Relaxed crystal structures

LiFe(SO4)F (C2/c), relaxed in r2SCAN+U:
{"group": "I2/a", "cell": {"a": 11.828, "b": 6.502, "c": 9.654, "beta": 106.81}, "sites": [["Li", "8f", 0.197, 0.9718, 0.2064], ["Fe", "8f", 0.1044, 0.147, 0.4535], ["S", "8f", 0.0787, 0.655, 0.3825], ["O", "8f", 0.0532, 0.8292, 0.4713], ["O", "8f", 0.9678, 0.6028, 0.2691], ["O", "8f", 0.1703, 0.7157, 0.317], ["O", "8f", 0.1174, 0.4772, 0.4797], ["F", "8f", 0.2619, 0.1339, 0.3715]]}

LiFe(SO4)F (P21/c), relaxed in r2SCAN+U:
{"group": "P2_1/a", "cell": {"a": 5.367, "b": 15.416, "c": 4.659, "beta": 101.2}, "sites": [["Li", "4e", 0.1882, 0.2957, 0.4406], ["Fe", "4e", 0.2544, 0.4416, 0.9535], ["S", "4e", 0.1983, 0.0995, 0.531], ["O", "4e", 0.3592, 0.0387, 0.7389], ["O", "4e", 0.4621, 0.3793, 0.6314], ["O", "4e", 0.3404, 0.1785, 0.4983], ["O", "4e", 0.1315, 0.054, 0.2411], ["F", "4e", 0.1904, 0.329, 0.0735]]}

LiFe(SO4)F (P-1), relaxed in r2SCAN+U:
{"group": "P-1", "cell": {"a": 7.214, "b": 6.409, "c": 9.774, "alpha": 89.73, "beta": 64.43, "gamma": 63.66}, "sites": [["Li", "2i", 0.599, 0.678, 0.488], ["Li", "2i", 0.7651, 0.7545, 0.1731], ["Fe", "2i", 0.3856, 0.805, -0.0029], ["Fe", "2i", 0.2058, 0.0495, 0.3523], ["S", "2i", 0.1484, 0.5818, 0.3055], ["S", "2i", 0.8367, 0.2473, 0.1976], ["O", "2i", 0.1037, 0.7839, 0.4134], ["O", "2i", 0.9339, 0.634, 0.3012], ["O", "2i", 0.3398, 0.5486, 0.1465], ["O", "2i", 0.2379, 0.3628, 0.361], ["O", "2i", 0.8599, 0.4062, 0.092], ["O", "2i", 0.0701, 0.089, 0.1926], ["O", "2i", 0.6633, 0.3738, 0.3596], ["O", "2i", 0.7703, 0.0866, 0.142], ["F", "2i", 0.5213, 0.8967, 0.109], ["F", "2i", 0.4721, 0.8993, 0.3886]]}

LiFe(SO4)F (C2/m), relaxed in r2SCAN+U:
{"group": "C2/m", "cell": {"a": 13.507, "b": 5.475, "c": 5.252, "beta": 112.3}, "sites": [["Li", "2a", 0, 0, 0], ["Li", "2c", 0, 0, 0.5], ["Fe", "4e", 0.25, 0.25, 0], ["S", "4i", 0.3813, 0, 0.6259], ["O", "4i", 0.3024, 0, 0.7648], ["O", "4i", 0.3176, 0, 0.3186], ["O", "8j", 0.0567, 0.2754, 0.305], ["F", "4i", 0.1243, 0, 0.8748]]}

LiMg(SO4)F (Imma), relaxed in r2SCAN+U:
{"group": "Imma", "cell": {"a": 5.168, "b": 5.42, "c": 12.312}, "sites": [["Li", "4c", 0.25, 0.25, 0.25], ["Mg", "4a", 0, 0, 0], ["S", "4e", 0, 0.25, 0.6312], ["O", "8h", 0, 0.0234, 0.6944], ["O", "8i", 0.2345, 0.25, 0.5591], ["F", "4e", 0, 0.25, 0.1177]]}

LiFe(SO4)F (P-1), relaxed in r2SCAN+U:
{"group": "P-1", "cell": {"a": 7.567, "b": 12.074, "c": 7.282, "alpha": 80.78, "beta": 59.23, "gamma": 70.3}, "sites": [["Li", "1a", 0, 0, 0], ["Li", "2i", 0.347, 0.8292, 0.5064], ["Li", "2i", 0.673, 0.6644, 0.498], ["Li", "1g", 0, 0.5, 0.5], ["Fe", "2i", 0.1624, 0.1617, -0.0035], ["Fe", "2i", 0.3294, 0.3322, 0.0003], ["Fe", "1e", 0.5, 0.5, 0], ["Fe", "1b", 0, 0, 0.5], ["S", "2i", 0.116, 0.749, 0.2566], ["S", "2i", 0.4526, 0.0819, 0.2551], ["S", "2i", 0.7804, 0.4142, 0.2621], ["O", "2i", 0.0305, 0.831, 0.1251], ["O", "2i", 0.3536, 0.1597, 0.1272], ["O", "2i", 0.6929, 0.4945, 0.1265], ["O", "2i", 0.3423, 0.6767, 0.1099], ["O", "2i", 0.6767, 0.0137, 0.1061], ["O", "2i", 0.0034, 0.3395, 0.1134], ["O", "2i", 0.1275, 0.8199, 0.3946], ["O", "2i", 0.452, 0.1564, 0.394], ["O", "2i", 0.7933, 0.487, 0.3932], ["O", "2i", 0.9851, 0.6704, 0.3733], ["O", "2i", 0.3253, -0.0006, 0.3717], ["O", "2i", 0.6441, 0.3383, 0.3801], ["F", "2i", 0.9539, 0.078, 0.2525], ["F", "2i", 0.2844, 0.4134, 0.2508], ["F", "2i", 0.6248, 0.7476, 0.251]]}

LiFe(SO4)F (C2/c), relaxed in r2SCAN+U:
{"group": "I2/a", "cell": {"a": 11.884, "b": 6.353, "c": 9.779, "beta": 107.47}, "sites": [["Li", "8f", 0.0961, 0.1459, 0.4576], ["Fe", "8f", 0.1967, 0.0063, 0.1987], ["S", "8f", 0.0767, 0.6654, 0.3842], ["O", "8f", 0.0611, 0.8393, 0.4742], ["O", "8f", 0.9669, 0.6181, 0.2692], ["O", "8f", 0.1712, 0.7154, 0.316], ["O", "8f", 0.1155, 0.4759, 0.4757], ["F", "8f", 0.2737, 0.1606, 0.3729]]}

LiFe(SO4)F (P-1), relaxed in r2SCAN+U:
{"group": "P-1", "cell": {"a": 7.206, "b": 12.924, "c": 9.714, "alpha": 89.96, "beta": 64.84, "gamma": 116.63}, "sites": [["Li", "2i", 0.3949, 0.5864, 0.0047], ["Li", "2i", 0.5969, 0.1366, 0.486], ["Li", "2i", 0.8267, 0.2783, 0.1269], ["Li", "2i", 0.7776, 0.7622, 0.1358], ["Fe", "2i", 0.2022, 0.1245, 0.3568], ["Fe", "2i", 0.203, 0.6257, 0.3379], ["Fe", "2i", 0.3958, 0.1036, 0.0033], ["Fe", "2i", 0.6129, 0.6515, 0.4932], ["S", "2i", 0.1406, 0.3667, 0.304], ["S", "2i", 0.16, 0.8655, 0.3044], ["S", "2i", 0.8343, 0.5339, 0.1914], ["S", "2i", 0.8416, 0.0451, 0.1919], ["O", "2i", 0.0964, 0.4418, 0.4187], ["O", "2i", 0.1179, 0.9435, 0.4139], ["O", "2i", 0.9216, 0.2854, 0.3027], ["O", "2i", 0.9422, 0.7846, 0.2996], ["O", "2i", 0.3304, 0.443, 0.1499], ["O", "2i", 0.3438, 0.9411, 0.1446], ["O", "2i", 0.2218, 0.2968, 0.3647], ["O", "2i", 0.2464, 0.799, 0.3596], ["O", "2i", 0.866, 0.6299, 0.0891], ["O", "2i", 0.9016, 0.1428, 0.0766], ["O", "2i", 0.0586, 0.5677, 0.1948], ["O", "2i", 0.0594, 0.0705, 0.2039], ["O", "2i", 0.6525, 0.5146, 0.3572], ["O", "2i", 0.6555, 0.0273, 0.348], ["O", "2i", 0.7554, 0.4221, 0.1417], ["O", "2i", 0.767, 0.933, 0.1367], ["F", "2i", 0.5163, 0.1836, 0.1436], ["F", "2i", 0.5181, 0.7195, 0.0877], ["F", "2i", 0.4201, 0.1928, 0.4449], ["F", "2i", 0.4896, 0.6769, 0.3575]]}

LiFe(SO4)F (P-1), relaxed in r2SCANh:
{"group": "P-1", "cell": {"a": 7.174, "b": 12.88, "c": 9.659, "alpha": 89.97, "beta": 64.96, "gamma": 116.67}, "sites": [["Li", "2i", 0.3956, 0.5864, 0.0054], ["Li", "2i", 0.5965, 0.1365, 0.486], ["Li", "2i", 0.8262, 0.2787, 0.1269], ["Li", "2i", 0.78, 0.7626, 0.1341], ["Fe", "2i", 0.2011, 0.1241, 0.3574], ["Fe", "2i", 0.203, 0.6255, 0.3386], ["Fe", "2i", 0.3972, 0.1037, 0.0028], ["Fe", "2i", 0.6142, 0.6513, 0.4921], ["S", "2i", 0.1401, 0.3665, 0.3045], ["S", "2i", 0.1597, 0.8656, 0.3039], ["S", "2i", 0.8332, 0.5337, 0.1919], ["S", "2i", 0.8415, 0.0453, 0.1917], ["O", "2i", 0.0961, 0.4418, 0.4189], ["O", "2i", 0.1183, 0.9437, 0.4133], ["O", "2i", 0.921, 0.2852, 0.303], ["O", "2i", 0.9414, 0.7852, 0.2991], ["O", "2i", 0.3296, 0.4425, 0.1503], ["O", "2i", 0.3436, 0.941, 0.1439], ["O", "2i", 0.221, 0.2967, 0.3656], ["O", "2i", 0.2453, 0.7986, 0.359], ["O", "2i", 0.865, 0.6296, 0.0893], ["O", "2i", 0.901, 0.143, 0.0764], ["O", "2i", 0.0568, 0.568, 0.1967], ["O", "2i", 0.0593, 0.0711, 0.204], ["O", "2i", 0.65, 0.5139, 0.3572], ["O", "2i", 0.655, 0.0272, 0.3476], ["O", "2i", 0.756, 0.4222, 0.1412], ["O", "2i", 0.7671, 0.9334, 0.1359], ["F", "2i", 0.5147, 0.183, 0.1439], ["F", "2i", 0.5184, 0.7197, 0.0881], ["F", "2i", 0.4174, 0.1921, 0.4461], ["F", "2i", 0.4858, 0.6754, 0.3603]]}

LiFe(SO4)F (C2/c), relaxed in r2SCANh:
{"group": "I2/a", "cell": {"a": 11.834, "b": 6.342, "c": 9.718, "beta": 107.42}, "sites": [["Li", "8f", 0.0958, 0.1459, 0.4582], ["Fe", "8f", 0.1964, 0.0048, 0.1996], ["S", "8f", 0.077, 0.665, 0.3846], ["O", "8f", 0.0612, 0.8388, 0.4745], ["O", "8f", 0.9673, 0.617, 0.2696], ["O", "8f", 0.1715, 0.7151, 0.3162], ["O", "8f", 0.1161, 0.4765, 0.4768], ["F", "8f", 0.2738, 0.16, 0.3719]]}

LiFe(SO4)F (P1), relaxed in r2SCAN+U:
{"group": "P1", "cell": {"a": 7.193, "b": 12.931, "c": 9.332, "alpha": 69.86, "beta": 91.07, "gamma": 63.39}, "sites": [["Li", "1a", 0.553, 0.347, 0.351], ["Li", "1a", 0.9637, 0.7934, 0.1206], ["Li", "1a", 0.4521, 0.1655, 0.6149], ["Li", "1a", 0.0772, 0.6879, 0.8605], ["Li", "1a", 0.4163, 0.3847, -0.0043], ["Li", "1a", 0.1097, 0.5914, 0.4682], ["Li", "1a", 0.5976, 0.1172, 0.9663], ["Li", "1a", 0.921, 0.4065, 0.4881], ["Fe", "1a", 0.5716, 0.8397, 0.3399], ["Fe", "1a", 0.9519, 0.3028, 0.1247], ["Fe", "1a", 0.4761, 0.6394, 0.6335], ["Fe", "1a", 0.0621, 0.202, 0.824], ["Fe", "1a", 0.4098, 0.8963, -0.0099], ["Fe", "1a", 0.1043, 0.108, 0.4881], ["Fe", "1a", 0.618, 0.597, 0.9845], ["Fe", "1a", 0.9033, 0.9023, 0.4882], ["S", "1a", 0.4729, 0.1417, 0.2887], ["S", "1a", 0.4659, 0.6321, 0.2899], ["S", "1a", 0.0421, 0.0208, 0.1769], ["S", "1a", 0.0609, 0.5193, 0.1795], ["S", "1a", 0.546, 0.3591, 0.6797], ["S", "1a", 0.5551, 0.8618, 0.6784], ["S", "1a", 0.9895, 0.4755, 0.7879], ["S", "1a", 0.9625, 0.9762, 0.7918], ["O", "1a", 0.5444, 0.1767, 0.4031], ["O", "1a", 0.5423, 0.6753, 0.3981], ["O", "1a", 0.9819, 0.151, 0.066], ["O", "1a", 0.99, 0.6485, 0.0673], ["O", "1a", 0.4832, 0.3176, 0.5686], ["O", "1a", 0.4895, 0.816, 0.5716], ["O", "1a", 0.0514, 0.3438, 0.9003], ["O", "1a", 0.0364, 0.846, 0.8966], ["O", "1a", 0.2443, 0.1739, 0.2855], ["O", "1a", 0.2412, 0.6704, 0.2863], ["O", "1a", 0.2819, 0.4343, 0.1826], ["O", "1a", 0.2729, 0.9387, 0.1866], ["O", "1a", 0.7733, 0.3301, 0.6829], ["O", "1a", 0.7787, 0.8307, 0.6839], ["O", "1a", 0.7416, 0.0601, 0.7864], ["O", "1a", 0.759, 0.5566, 0.7859], ["O", "1a", 0.4998, 0.1992, 0.1319], ["O", "1a", 0.4932, 0.6965, 0.1291], ["O", "1a", 0.0155, 0.0202, 0.335], ["O", "1a", 0.0275, 0.5147, 0.3357], ["O", "1a", 0.5222, 0.2973, 0.8372], ["O", "1a", 0.5277, 0.8018, 0.8382], ["O", "1a", 1.0097, 0.4773, 0.6321], ["O", "1a", 0.994, 0.9865, 0.6289], ["O", "1a", 0.5994, 0.0005, 0.3446], ["O", "1a", 0.6012, 0.4965, 0.341], ["O", "1a", 0.9195, 0.4766, 0.1218], ["O", "1a", 0.9143, 0.9753, 0.1233], ["O", "1a", 0.4157, -0.0005, 0.6219], ["O", "1a", 0.4139, 0.4976, 0.6242], ["O", "1a", 0.1057, 0.0183, 0.8458], ["O", "1a", 0.1162, 0.5204, 0.8451], ["F", "1a", 0.6652, 0.8591, 0.1199], ["F", "1a", 0.6447, 0.4092, 0.0476], ["F", "1a", 0.8737, 0.7561, 0.4179], ["F", "1a", 0.8568, 0.2611, 0.3481], ["F", "1a", 0.3654, 0.6366, 0.8499], ["F", "1a", 0.3715, 0.0898, 0.9077], ["F", "1a", 0.174, 0.7541, 0.5588], ["F", "1a", 0.1411, 0.2285, 0.591]]}
